Relaxed structures from a DFT study of an O vacancy in amorphous InGaZnO4 of low density (4.75 g/cm³)

They can include metastable forms and reference structures, such as a clean host or a free molecule. Learned potentials proposed many of the starting structures, and made any amorphous part.

A periodic cell (Ga24In24O95Zn24, charge +2), relaxed in HSE06:
167
Lattice="13.8357 0 0 0 13.8357 0 0 0 13.8357" pbc="T T T"
Zn 8.898 1.826 0
O 8.721 13.833 0.033
O 8.493 8.505 0.052
O 13.371 10.095 0.192
O 5.259 11.412 0.214
O 6.981 5.292 0.285
In 2.975 7.226 0.304
Zn 1.425 10.593 0.524
O 11.682 7.923 0.581
O 2.993 9.41 0.594
O 10.161 11.134 0.652
Zn 8.796 4.462 0.824
O 0.954 6.792 0.838
O 9.546 6.152 1.137
Zn 7.748 7.068 1.142
Ga 8.714 10.033 1.119
In 11.641 9.906 1.291
O 9.061 2.795 1.657
Zn 5.653 5.259 1.683
Zn 8.143 13.161 1.748
O 4.087 6.578 1.851
Ga 5.792 11.673 1.94
O 7.597 11.191 1.971
Zn 10.737 7.154 2.231
O 6.192 13.45 2.176
O 9.847 9.143 2.455
O 1.272 10.826 2.512
O 6.818 6.55 2.658
Zn 1.037 6.859 2.668
O 4.633 4.239 3.002
O 8.839 0.368 3.25
O 12.136 10.519 3.221
O 4.596 11.166 3.189
Ga 8.507 2.221 3.264
O 6.686 2.266 3.464
Ga 3.86 5.839 3.528
Ga 0.001 10.012 3.541
Ga 2.813 10.977 3.494
Ga 6.016 0.562 3.7
O 0.144 8.176 3.724
O 11.174 6.673 3.974
O 2.147 6.231 4.111
O 4.447 1.276 4.282
In 10.36 10.107 4.272
Ga 5.078 3.076 4.364
Ga 6.59 6.965 4.389
O 3.069 9.364 4.375
O 6.458 8.754 4.687
O 2.333 12.285 4.742
O 9.174 3.063 4.795
Zn 4.884 9.847 4.792
O 8.884 11.487 4.836
Ga 8.639 13.299 4.831
Zn 12.673 7.191 4.936
O 4.928 6.356 4.95
Zn 9.67 6.922 5.063
Zn 3.239 0.114 5.199
O 8.028 6.024 5.203
O 6.853 13.61 5.229
O 0.345 10.18 5.393
O 1.661 1.312 5.463
In 1.72 8.31 5.467
O 9.285 8.795 5.502
O 12.477 2.221 5.615
O 3.608 3.739 5.554
O 13.338 13.085 5.606
O 6.276 3.791 5.71
Ga 8.037 4.238 5.676
O 10.016 0.151 5.827
Zn 10.499 2.057 5.806
Zn 1.817 5.394 5.827
In 7.587 10.077 5.753
Ga 0.951 11.897 5.844
Ga 13.795 1.013 5.987
O 5.812 11.031 6.129
O 0.343 6.81 6.167
O 11.253 10.682 6.195
Ga 2.406 2.672 6.434
In 11.429 12.667 6.368
Zn 13.008 3.814 6.537
O 11.697 8.01 6.558
In 4.959 5.093 6.716
Ga 5.914 12.782 6.658
Zn 12.806 9.678 6.774
O 4.259 13.488 6.838
O 1.055 3.929 6.877
O 11.691 5.078 7.032
O 2.568 8.886 7.264
O 3.041 5.788 7.354
O 8.629 4.26 7.47
In 10.001 8.934 7.519
O 1.044 11.7 7.634
O 10.562 2.42 7.788
O 5.658 6.896 7.754
O 7.967 9.766 7.85
O 13.775 1.066 7.89
In 12.799 6.791 7.869
O 2.972 1.91 7.971
Ga 10.427 4.22 8.058
O 9.001 7.216 8.205
O 6.969 12.935 8.2
Zn 11.95 1.364 8.25
In 3.759 7.592 8.282
O 11.706 13.249 8.348
O 13.485 8.956 8.449
O 5.346 3.861 8.477
Zn 1.455 9.935 8.466
In 7.077 7.982 8.744
In 3.485 13.68 8.722
In 7.314 3.699 8.944
In 1.782 5.078 8.919
In 0.151 13.086 8.901
Zn 7.799 11.268 9.026
O 10.801 10.067 9.109
Ga 3.993 2.806 9.18
O 13.66 5.454 9.197
O 3.702 11.597 9.238
O 2.444 6.906 9.748
O 11.615 7.344 9.653
Ga 7.634 13.825 9.68
O 7.424 1.822 9.843
O 10.721 4.63 9.826
O 4.974 8.619 9.806
Ga 12.254 9.132 9.852
In 11.012 12.018 9.873
O 4.549 1.224 9.952
Ga 4.837 10.472 10.044
O 8.991 12.606 10.003
O 1.858 13.432 10.004
In 9.488 6.716 10.134
O 13.14 11.658 10.109
O 2.902 3.896 10.156
O 1.702 9.729 10.384
O 6.55 10.888 10.437
O 8.037 4.92 10.46
O 7.891 8 10.67
In 12.396 5.732 10.867
Ga 1.776 8.015 11.026
In 2.306 11.662 11.014
Ga 5.929 1.596 11.083
O 6.641 13.753 11.37
Zn 9.77 4.204 11.453
O 5.296 5.923 11.472
Ga 4.934 7.673 11.491
O 12.329 9.415 11.623
Zn 3.84 4.605 11.699
O 4.186 10.98 11.78
O 5.5 3.153 11.863
O 10.396 6.16 11.911
O 0.336 7.182 11.886
O 11.329 12.416 11.91
In 6.856 4.69 12.18
O 3.236 8.009 12.189
Zn 7.596 9.155 12.176
In 13.112 11.285 12.193
In 6.241 11.948 12.268
O 12.99 4.517 12.366
O 8.757 3.437 12.817
O 5.706 8.783 12.752
O 7.997 10.995 12.81
O 1.224 11.732 12.755
In 9.583 12.288 12.866
O 2.763 5.278 13.131
In 0.76 5.363 13.109
Zn 13.112 8.293 13.097
Ga 4.344 9.927 13.346
Zn 10.12 7.239 13.435

A periodic cell (Ga24In24O95Zn24, charge +2), relaxed in r2SCAN:
167
Lattice="13.8357 0 0 0 13.8357 0 0 0 13.8357" pbc="T T T"
In 0.364 5.399 0.043
Zn 7.82 1.893 0.068
O 6.967 5.041 0.221
O 13.288 10.159 0.224
O 5.294 11.444 0.216
In 2.924 7.35 0.334
O 11.705 7.907 0.293
O 2.986 9.516 0.623
Zn 1.373 10.623 0.561
O 10.281 11.246 0.633
O 0.9 7.364 0.861
Ga 8.691 10.274 0.92
In 11.536 9.723 1.332
O 9.992 5.821 1.383
O 8.629 2.836 1.538
Zn 8.403 4.74 1.455
Zn 5.74 5.532 1.567
Zn 8.863 7.502 1.698
O 4.207 6.706 1.809
Zn 8.096 13.242 1.768
Ga 5.781 11.743 1.946
O 13.415 5.234 1.993
O 7.602 11.308 1.953
O 6.128 13.537 2.194
Zn 11.645 5.684 2.4
O 9.649 9.203 2.415
O 7.386 6.443 2.517
O 1.242 10.824 2.545
Zn 0.725 6.662 2.713
O 4.779 4.351 2.958
O 12.091 10.366 3.208
O 4.601 11.173 3.178
O 8.855 0.362 3.276
Ga 8.465 2.187 3.252
Ga 3.891 5.901 3.47
Ga 2.813 10.961 3.507
O 6.665 2.243 3.556
Ga 13.816 9.974 3.572
Ga 5.94 0.555 3.776
O 0.144 8.145 3.82
O 11.27 6.497 4.036
O 2.178 6.247 4.06
Ga 6.751 6.917 4.227
O 4.394 1.337 4.337
Ga 5.096 3.142 4.34
O 3.112 9.324 4.327
In 10.314 10.077 4.294
O 6.603 8.731 4.432
Zn 4.959 9.72 4.631
O 9.216 3.071 4.734
O 5.068 6.393 4.83
O 2.363 12.29 4.751
O 8.828 11.448 4.881
Ga 8.605 13.264 4.865
Zn 9.751 6.897 5.001
Zn 12.706 7.15 5.022
O 8.098 6.017 5.202
O 6.798 13.532 5.232
Zn 3.258 0.096 5.26
In 1.744 8.272 5.425
O 0.376 10.197 5.41
O 3.617 3.8 5.533
O 1.709 1.31 5.551
O 9.322 8.712 5.586
O 12.482 2.211 5.679
O 6.304 3.807 5.743
Ga 8.079 4.232 5.666
O 13.361 13.128 5.66
Zn 1.871 5.355 5.757
In 7.59 9.955 5.794
Ga 0.959 11.918 5.845
O 9.944 0.178 5.895
Zn 10.486 2.077 5.876
O 11.34 10.763 6.034
Ga -0.001 1.038 6.081
O 5.769 10.873 6.086
O 0.397 6.746 6.221
In 11.42 12.714 6.401
Ga 2.493 2.674 6.471
Zn 13.004 3.847 6.522
O 11.71 8.021 6.559
Ga 5.868 12.618 6.637
In 4.995 5.16 6.698
Zn 12.751 9.732 6.778
O 1.075 3.908 6.886
O 4.299 13.49 6.892
O 11.725 5.13 7.015
O 2.567 8.843 7.248
O 3.028 5.779 7.345
O 8.68 4.251 7.448
O 1.158 11.775 7.642
O 5.584 6.926 7.727
In 9.981 8.656 7.697
O 10.614 2.49 7.849
In 12.85 6.849 7.904
O 7.942 9.603 7.894
O 0 1.096 7.982
O 3.083 1.97 8.043
Ga 10.488 4.314 8.128
O 7.026 12.697 8.103
Zn 12.01 1.429 8.289
In 3.677 7.553 8.359
O 13.538 9.082 8.431
Zn 1.488 9.982 8.382
O 11.766 13.283 8.404
O 5.354 3.926 8.528
O 8.849 7.106 8.519
In 7.345 3.534 8.828
In 1.662 5.001 8.8
In 3.544 13.778 8.805
In 6.949 7.945 8.863
O 10.828 10.174 8.887
In 0.15 13.047 8.939
Zn 7.862 11.099 9.066
Ga 4.005 2.937 9.304
O 13.592 5.462 9.287
O 3.875 11.729 9.298
O 11.63 7.559 9.52
Ga 7.656 13.665 9.524
O 7.431 1.645 9.678
O 10.655 4.886 9.836
O 4.923 8.582 9.828
Ga 12.254 9.306 9.818
O 2.45 6.732 9.913
In 11.012 12.011 9.899
O 8.991 12.485 9.997
O 1.869 13.445 10.039
Ga 4.865 10.445 10.063
O 13.147 11.505 10.138
O 4.566 1.424 10.209
O 2.775 3.95 10.183
O 1.988 9.73 10.239
In 9.105 6.234 10.383
O 7.755 4.631 10.529
O 6.643 10.623 10.501
In 12.283 6.027 10.859
O 7.308 7.591 10.949
Ga 1.8 8.082 11.028
In 2.345 11.66 11.02
Ga 6.144 1.43 11.119
O 6.629 13.509 11.155
Zn 3.076 5.335 11.504
Ga 5.14 7.654 11.545
O 4.969 5.823 11.633
O 11.704 9.72 11.57
O 0.143 7.615 11.671
O 4.232 10.966 11.795
O 10.358 6.757 11.924
O 11.352 12.662 11.896
In 6.532 4.605 12.16
O 3.302 7.995 12.181
Zn 7.59 9.006 12.294
In 12.988 11.332 12.282
In 6.325 11.836 12.272
O 6.587 2.495 12.519
Zn 10.529 8.572 12.592
O 1.179 11.657 12.721
O 12.517 5.168 12.754
O 5.723 8.779 12.906
O 8.122 10.973 12.875
In 9.614 12.499 12.908
O 2.296 5.43 13.239
Zn 13.496 8.292 13.394
Ga 4.35 9.957 13.38
Zn 11.001 6.033 13.613
O 8.419 0.068 13.817
O 8.831 8.619 13.804

A periodic cell (Ga24In24O95Zn24, charge +2), relaxed in HSE06:
167
Lattice="13.8357 0 0 0 13.8357 0 0 0 13.8357" pbc="T T T"
O 8.468 0.094 0.007
Zn 7.849 1.909 0.06
In 0.368 5.369 0.063
O 6.963 5.04 0.219
O 13.282 10.178 0.202
O 5.302 11.45 0.196
In 2.909 7.345 0.329
O 11.698 7.939 0.281
O 2.961 9.513 0.574
Zn 1.365 10.66 0.557
O 10.277 11.257 0.648
O 0.896 7.336 0.86
Ga 8.691 10.283 0.914
In 11.539 9.745 1.319
Zn 8.412 4.754 1.44
O 10.011 5.824 1.382
O 8.637 2.851 1.548
Zn 5.733 5.533 1.569
Zn 8.869 7.511 1.689
O 4.183 6.696 1.802
Zn 8.089 13.243 1.773
O 7.588 11.309 1.934
Ga 5.771 11.748 1.93
O 13.413 5.216 1.996
O 6.121 13.532 2.203
Zn 11.633 5.622 2.444
O 9.653 9.216 2.408
O 7.383 6.456 2.514
O 1.238 10.817 2.549
Zn 0.725 6.65 2.721
O 4.765 4.348 2.959
O 4.581 11.148 3.139
O 12.089 10.341 3.2
O 8.845 0.369 3.281
Ga 8.464 2.195 3.255
Ga 3.886 5.898 3.47
Ga 2.802 10.967 3.516
O 6.665 2.251 3.556
Ga 13.813 9.966 3.575
Ga 5.946 0.567 3.775
O 0.144 8.14 3.829
O 2.18 6.241 4.069
O 11.279 6.431 4.083
Ga 6.753 6.908 4.228
O 4.398 1.338 4.331
Ga 5.089 3.145 4.34
In 10.309 10.094 4.282
O 3.099 9.344 4.357
O 6.597 8.718 4.455
Zn 4.959 9.73 4.62
O 9.209 3.072 4.738
O 2.348 12.297 4.748
O 5.074 6.377 4.824
O 8.822 11.448 4.87
Ga 8.607 13.266 4.864
Zn 9.758 6.897 5.019
Zn 12.703 7.158 5.036
O 8.104 6.008 5.191
O 6.804 13.545 5.231
Zn 3.246 0.11 5.258
In 1.733 8.287 5.439
O 0.365 10.198 5.409
O 3.622 3.794 5.549
O 1.702 1.321 5.573
O 12.494 2.221 5.649
O 9.332 8.725 5.575
O 6.301 3.817 5.738
Ga 8.077 4.229 5.677
O 13.357 13.135 5.655
Zn 1.876 5.364 5.775
In 7.589 9.957 5.78
Ga 0.947 11.918 5.843
O 9.962 0.166 5.877
Zn 10.502 2.07 5.856
O 11.341 10.772 6.015
Ga 13.824 1.043 6.08
O 5.787 10.896 6.059
O 0.401 6.763 6.237
In 11.429 12.712 6.394
Ga 2.491 2.682 6.489
Zn 13.009 3.838 6.526
O 11.702 8.015 6.583
Ga 5.866 12.633 6.628
In 4.997 5.153 6.702
Zn 12.734 9.732 6.793
O 1.082 3.915 6.904
O 4.289 13.485 6.892
O 11.739 5.121 7.044
O 2.558 8.825 7.263
O 3.04 5.766 7.361
O 8.678 4.243 7.462
O 1.121 11.764 7.637
O 5.582 6.914 7.744
In 9.965 8.667 7.681
O 10.631 2.492 7.83
In 12.85 6.837 7.911
O 7.922 9.594 7.876
O 13.799 1.086 7.979
O 3.096 1.968 8.051
Ga 10.491 4.303 8.134
O 6.998 12.72 8.106
Zn 11.965 1.38 8.332
In 3.679 7.544 8.357
O 13.526 9.081 8.446
Zn 1.481 9.977 8.395
O 11.748 13.253 8.393
O 5.372 3.91 8.528
O 8.86 7.128 8.533
In 7.353 3.537 8.847
In 1.673 5.005 8.815
In 3.562 13.778 8.808
In 6.952 7.936 8.861
O 10.836 10.146 8.883
In 0.163 13.059 8.936
Zn 7.827 11.106 9.038
Ga 4.018 2.931 9.307
O 13.61 5.464 9.295
O 3.878 11.739 9.308
O 11.65 7.516 9.536
Ga 7.673 13.669 9.517
O 7.446 1.647 9.678
O 10.651 4.868 9.845
O 4.914 8.58 9.827
Ga 12.241 9.259 9.819
O 2.452 6.74 9.903
In 11.017 11.985 9.896
O 9.006 12.476 9.919
O 1.884 13.444 10.022
Ga 4.845 10.439 10.068
O 13.15 11.571 10.149
O 4.588 1.421 10.209
O 2.792 3.954 10.18
O 1.99 9.745 10.256
In 9.116 6.233 10.378
O 7.76 4.644 10.536
O 6.623 10.634 10.488
In 12.289 5.99 10.858
O 7.314 7.597 10.931
Ga 1.8 8.084 11.021
In 2.343 11.676 11.024
Ga 6.164 1.425 11.12
O 6.674 13.514 11.169
Zn 3.088 5.321 11.526
Ga 5.12 7.648 11.537
O 11.711 9.739 11.546
O 4.984 5.815 11.638
O 0.149 7.636 11.669
O 4.222 10.972 11.793
O 10.356 6.755 11.918
O 11.328 12.647 11.892
In 6.543 4.609 12.163
O 3.292 7.948 12.178
Zn 7.574 8.992 12.303
In 12.992 11.351 12.266
In 6.331 11.83 12.251
O 6.606 2.504 12.506
Zn 10.545 8.573 12.573
O 1.17 11.696 12.714
O 12.535 5.176 12.757
O 5.704 8.782 12.888
O 8.13 11.002 12.868
In 9.625 12.514 12.94
O 2.285 5.408 13.254
Zn 13.503 8.293 13.399
Ga 4.348 9.969 13.376
Zn 11.014 6.054 13.61
O 8.826 8.638 13.796

A periodic cell (Ga24In24O95Zn24), relaxed in r2SCAN:
167
Lattice="13.8357 0 0 0 13.8357 0 0 0 13.8357" pbc="T T T"
O 8.732 0.049 0.065
Zn 8.912 1.882 0.056
O 8.588 8.519 0.111
O 5.259 11.546 0.186
O 6.909 5.112 0.303
O 13.248 10.252 0.28
In 2.875 7.429 0.393
O 11.752 7.837 0.557
Zn 1.346 10.531 0.567
O 3.06 9.612 0.712
O 10.196 11.203 0.703
Zn 8.69 4.548 0.83
O 0.846 7.53 0.766
Ga 8.624 10.204 0.987
O 9.748 6.062 1.303
In 11.495 9.734 1.328
O 9.08 2.872 1.705
O 13.305 5.385 1.743
Zn 5.748 5.598 1.683
Zn 8.099 13.247 1.766
O 4.136 6.758 1.866
Zn 8.543 7.498 1.948
Ga 5.737 11.774 1.935
Zn 11.574 6.178 1.977
O 7.546 11.311 1.967
O 6.141 13.557 2.173
O 9.565 9.198 2.454
Zn 0.611 6.711 2.567
O 1.187 10.827 2.551
O 7.028 6.705 2.715
O 4.695 4.394 2.989
O 12.048 10.415 3.229
O 4.563 11.24 3.198
O 8.821 0.418 3.276
Ga 8.499 2.285 3.295
O 6.674 2.329 3.481
Ga 3.805 5.937 3.496
Ga 2.774 10.968 3.46
Ga 13.768 9.955 3.563
Ga 5.99 0.632 3.723
O 11.21 6.705 3.848
O 0.111 8.138 3.804
O 2.079 6.262 4.07
O 4.406 1.358 4.267
Ga 5.06 3.174 4.323
In 10.289 10.048 4.273
O 3.053 9.381 4.372
Ga 6.571 6.981 4.452
O 6.407 8.778 4.714
O 2.327 12.308 4.719
Zn 9.65 6.861 4.821
Zn 4.84 9.879 4.808
Ga 8.619 13.313 4.842
O 9.158 3.084 4.864
O 8.866 11.496 4.887
O 4.883 6.408 4.962
Zn 12.632 7.085 4.985
Zn 3.245 0.124 5.167
O 6.828 13.634 5.222
O 8.022 6.038 5.27
In 1.712 8.183 5.374
O 0.305 10.188 5.411
O 9.241 8.711 5.482
O 1.687 1.297 5.575
O 3.547 3.773 5.551
O 13.326 13.102 5.615
O 12.462 2.224 5.666
O 6.24 3.832 5.71
O 10.007 0.151 5.845
Ga 8.012 4.249 5.769
Zn 1.819 5.327 5.774
In 7.562 10.068 5.785
Ga 0.94 11.897 5.815
Zn 10.476 2.063 5.858
Ga 13.793 1.024 6.034
O 5.771 11.039 6.138
O 0.299 6.688 6.205
O 11.23 10.619 6.204
In 11.405 12.617 6.354
Ga 2.453 2.661 6.537
Zn 13 3.815 6.604
O 11.713 7.955 6.593
In 4.92 5.106 6.738
Ga 5.901 12.789 6.655
Zn 12.805 9.621 6.794
O 4.281 13.585 6.815
O 1.053 3.905 6.933
O 11.652 5.032 7.099
O 2.518 8.792 7.215
O 2.992 5.806 7.365
In 9.999 8.852 7.503
O 8.568 4.242 7.56
O 1.09 11.724 7.613
O 10.514 2.382 7.839
O 5.637 6.884 7.791
O 13.773 1.104 7.936
O 7.964 9.694 7.852
In 12.778 6.731 7.951
O 3.005 2.022 8.132
Ga 10.371 4.192 8.14
O 7.045 12.852 8.13
Zn 11.93 1.344 8.238
O 9.018 7.162 8.274
In 3.725 7.584 8.343
O 11.742 13.21 8.336
Zn 1.437 9.928 8.359
O 5.297 3.886 8.485
O 13.491 8.937 8.5
In 3.494 13.763 8.715
In 7.089 7.919 8.806
In 1.745 5.005 8.887
In 0.158 13.085 8.89
Zn 7.854 11.183 9.022
In 7.236 3.74 9.095
O 10.828 9.998 9.096
O 3.779 11.687 9.172
O 13.65 5.413 9.313
Ga 4.06 2.873 9.436
Ga 7.789 13.762 9.554
O 7.566 1.735 9.661
O 11.657 7.306 9.762
O 4.986 8.662 9.804
O 10.688 4.632 9.888
O 2.566 6.776 9.945
Ga 12.272 9.088 9.941
In 11.083 11.932 9.871
O 9.068 12.499 9.935
O 4.591 1.177 10.019
Ga 4.862 10.533 10.002
O 1.858 13.472 10.003
O 13.218 11.642 10.142
In 9.563 6.708 10.215
O 1.943 9.73 10.204
O 2.842 3.946 10.277
O 6.596 10.875 10.429
O 7.998 5.039 10.527
O 7.913 7.991 10.733
Ga 6.13 1.502 10.953
Ga 1.81 8.093 11.02
In 2.304 11.669 10.954
In 12.585 5.834 11.144
O 5.754 3.205 11.295
O 6.852 13.701 11.315
Zn 9.729 4.214 11.482
Ga 4.93 7.826 11.543
Zn 3.28 5.266 11.613
O 5.1 6.038 11.592
O 0.23 7.517 11.704
O 12.162 9.543 11.686
O 4.213 11.073 11.738
O 11.358 12.57 11.88
O 10.424 6.125 12.028
In 6.707 4.791 12.179
O 3.236 8.227 12.246
In 6.306 11.934 12.244
Zn 7.66 9.069 12.278
In 13.073 11.35 12.265
O 1.25 11.626 12.727
O 5.735 8.94 12.766
O 8.781 3.439 12.851
O 8.06 10.984 12.896
In 9.644 12.353 12.896
O 2.346 5.569 13.229
Zn 13.215 8.438 13.188
Ga 4.315 10.056 13.334
Zn 10.102 7.22 13.537
In 0.26 5.61 13.591

A periodic cell (Ga24In24O95Zn24), relaxed in HSE06:
167
Lattice="13.8357 0 0 0 13.8357 0 0 0 13.8357" pbc="T T T"
O 8.747 0.034 0.062
Zn 8.966 1.866 0.06
O 8.598 8.514 0.106
O 5.274 11.507 0.178
O 6.956 5.153 0.296
O 13.252 10.261 0.264
In 2.857 7.389 0.369
O 11.762 7.847 0.556
Zn 1.352 10.58 0.555
O 3.031 9.581 0.654
O 10.196 11.184 0.711
Zn 8.717 4.528 0.815
O 0.844 7.471 0.756
Ga 8.63 10.185 0.996
O 9.764 6.054 1.3
In 11.505 9.732 1.317
O 9.107 2.858 1.708
Zn 5.758 5.597 1.666
O 13.305 5.356 1.768
O 4.114 6.729 1.843
Zn 8.092 13.24 1.757
Zn 8.529 7.477 1.91
O 7.541 11.301 1.947
Ga 5.736 11.768 1.925
Zn 11.57 6.146 2.016
O 6.138 13.545 2.178
O 9.566 9.194 2.458
O 1.193 10.831 2.55
Zn 0.623 6.693 2.574
O 6.998 6.748 2.704
O 4.705 4.389 2.991
O 12.046 10.386 3.218
O 4.553 11.229 3.173
O 8.813 0.407 3.27
Ga 8.506 2.273 3.284
O 6.685 2.33 3.486
Ga 3.814 5.93 3.488
Ga 2.768 10.985 3.473
Ga 13.771 9.956 3.553
Ga 5.998 0.638 3.717
O 0.125 8.141 3.8
O 11.224 6.663 3.885
O 2.096 6.27 4.079
O 4.418 1.359 4.263
Ga 5.061 3.174 4.325
In 10.279 10.064 4.259
Ga 6.57 6.989 4.444
O 3.053 9.408 4.387
O 2.315 12.325 4.718
O 9.163 3.081 4.84
O 6.408 8.775 4.757
Zn 4.856 9.901 4.795
Ga 8.621 13.309 4.836
Zn 9.668 6.884 4.857
O 8.853 11.492 4.877
O 4.897 6.39 4.955
Zn 12.643 7.108 5
Zn 3.235 0.148 5.172
O 8.028 6.032 5.227
O 6.837 13.65 5.223
In 1.715 8.209 5.367
O 0.301 10.198 5.396
O 9.257 8.734 5.495
O 1.673 1.323 5.555
O 12.476 2.235 5.63
O 3.569 3.771 5.56
O 13.322 13.109 5.604
O 6.247 3.826 5.722
Ga 8.017 4.25 5.723
O 10.023 0.144 5.817
Zn 10.495 2.059 5.824
Zn 1.833 5.36 5.793
In 7.569 10.069 5.796
Ga 0.931 11.902 5.808
Ga 13.787 1.028 6.019
O 5.799 11.066 6.126
O 0.32 6.732 6.223
O 11.233 10.641 6.175
In 11.414 12.624 6.349
Ga 2.433 2.686 6.518
Zn 13.013 3.823 6.565
O 11.71 7.968 6.614
In 4.938 5.104 6.743
Ga 5.906 12.811 6.652
Zn 12.797 9.639 6.791
O 4.273 13.572 6.817
O 1.058 3.933 6.93
O 11.687 5.054 7.09
O 2.533 8.809 7.2
O 3.026 5.795 7.371
O 8.593 4.247 7.509
In 10.001 8.87 7.514
O 1.062 11.722 7.604
O 10.541 2.406 7.803
O 5.656 6.894 7.788
O 13.748 1.085 7.919
O 7.965 9.714 7.86
In 12.788 6.751 7.96
O 3 2.004 8.088
Ga 10.395 4.21 8.098
O 7.011 12.907 8.154
Zn 11.903 1.317 8.256
O 9.021 7.185 8.275
In 3.748 7.602 8.299
O 11.713 13.205 8.326
Zn 1.449 9.929 8.366
O 5.33 3.893 8.532
O 13.486 8.964 8.499
In 3.523 13.753 8.721
In 7.1 7.931 8.807
In 1.759 5.078 8.914
In 0.171 13.091 8.885
In 7.296 3.72 9.021
Zn 7.828 11.229 9.013
O 10.829 10.032 9.084
O 3.8 11.694 9.201
O 13.656 5.442 9.325
Ga 4.023 2.867 9.366
Ga 7.719 13.795 9.611
O 7.503 1.778 9.765
O 10.629 4.66 9.842
O 2.531 6.863 9.845
O 11.661 7.325 9.761
O 4.98 8.642 9.812
Ga 12.264 9.11 9.932
In 11.056 11.962 9.875
O 9.043 12.553 9.924
O 4.598 1.218 9.984
Ga 4.852 10.507 10.026
O 1.876 13.467 9.982
O 13.185 11.711 10.147
O 2.851 3.956 10.25
In 9.573 6.689 10.198
O 1.923 9.775 10.227
O 6.586 10.867 10.427
O 7.947 4.958 10.536
O 7.924 7.959 10.721
Ga 1.809 8.109 10.991
In 2.317 11.694 10.975
Ga 6.052 1.529 11.056
In 12.629 5.897 11.162
O 6.766 13.696 11.324
Zn 9.735 4.219 11.47
Ga 4.898 7.756 11.529
O 5.085 5.972 11.624
O 0.23 7.553 11.681
O 12.172 9.574 11.668
O 5.59 3.075 11.754
Zn 3.349 5.05 11.755
O 4.206 11.05 11.75
O 11.332 12.561 11.887
O 10.439 6.127 12.003
In 6.695 4.714 12.204
O 3.217 8.152 12.23
In 6.312 11.911 12.243
Zn 7.645 9.031 12.28
In 13.069 11.368 12.251
O 5.714 8.888 12.737
O 1.231 11.687 12.722
O 8.842 3.42 12.859
O 8.065 10.973 12.882
In 9.645 12.33 12.921
Zn 13.231 8.441 13.19
O 2.327 5.484 13.274
Ga 4.329 10.02 13.331
Zn 10.13 7.201 13.537
In 0.244 5.555 13.626
